Relaxed structures: F-43m BeSe(110) on Ima2 Ca2Al2O5(010)

4 cells of BeSe(110) on 1 of Ca2Al2O5(010), with [001] along [001]; the film is strained by +1.1% and −1.4% in the plane and −0.1% along its normal. The learned potential PET-MAD placed the film on the substrate, for up to three pairs of terminations. DFT then relaxed up to 6 Å on each side of the interface, with the rest of the substrate held and the rest of the film rigid, and the same atoms of each slab alone.

The strained slab of F-43m BeSe(110) alone (40 Be and 40 Se atoms), relaxed in r2SCAN+rVV10:
80
Lattice="5.2142 0 0 0 14.3772 0 0 0 30.24" pbc="T T F"
Se 4.07 3.421 6.824
Se 4.07 7.016 6.824
Se 4.07 10.61 6.824
Se 4.07 14.204 6.824
Be 3.041 1.624 7.37
Be 3.041 5.219 7.37
Be 3.041 8.813 7.37
Be 3.041 12.407 7.37
Be 0.073 3.422 8.691
Be 0.072 7.016 8.691
Be 0.072 10.611 8.691
Be 0.073 14.205 8.691
Se 1.384 1.625 8.76
Se 1.384 5.219 8.76
Se 1.384 8.813 8.76
Se 1.384 12.408 8.76
Be 2.692 1.625 10.589
Se 4.008 3.422 10.563
Be 2.692 5.219 10.589
Se 4.008 7.016 10.563
Be 2.692 8.813 10.589
Se 4.008 10.611 10.563
Be 2.692 12.408 10.589
Se 4.008 14.205 10.563
Se 1.389 1.625 12.388
Be 0.08 3.421 12.388
Se 1.389 5.22 12.388
Be 0.08 7.015 12.388
Se 1.389 8.814 12.388
Be 0.08 10.61 12.388
Se 1.389 12.408 12.388
Be 0.08 14.204 12.388
Be 2.687 1.624 14.21
Se 3.996 3.422 14.21
Be 2.687 5.218 14.21
Se 3.996 7.017 14.21
Be 2.687 8.812 14.21
Se 3.996 10.611 14.21
Be 2.687 12.407 14.21
Se 3.996 14.205 14.21
Se 1.389 1.625 16.032
Be 0.08 3.421 16.032
Se 1.389 5.22 16.032
Be 0.08 7.015 16.032
Se 1.389 8.814 16.032
Be 0.08 10.61 16.032
Se 1.389 12.408 16.032
Be 0.08 14.204 16.032
Be 2.687 1.624 17.853
Se 3.996 3.422 17.853
Be 2.687 5.218 17.853
Se 3.996 7.017 17.853
Be 2.687 8.812 17.853
Se 3.996 10.611 17.853
Be 2.687 12.407 17.853
Se 3.996 14.205 17.853
Be 0.086 3.421 19.65
Be 0.086 7.015 19.65
Be 0.086 10.609 19.65
Be 0.086 14.204 19.65
Se 1.398 1.624 19.671
Se 1.398 5.218 19.671
Se 1.398 8.812 19.671
Se 1.398 12.407 19.671
Be 2.678 1.622 21.537
Se 3.992 3.42 21.476
Be 2.678 5.217 21.537
Se 3.992 7.014 21.476
Be 2.678 8.811 21.537
Se 3.992 10.608 21.476
Be 2.678 12.405 21.537
Se 3.992 14.203 21.476
Be 0.452 3.417 22.857
Be 0.452 7.012 22.857
Be 0.452 10.606 22.857
Be 0.452 14.2 22.857
Se 1.472 1.62 23.408
Se 1.472 5.215 23.408
Se 1.472 8.809 23.408
Se 1.472 12.403 23.408
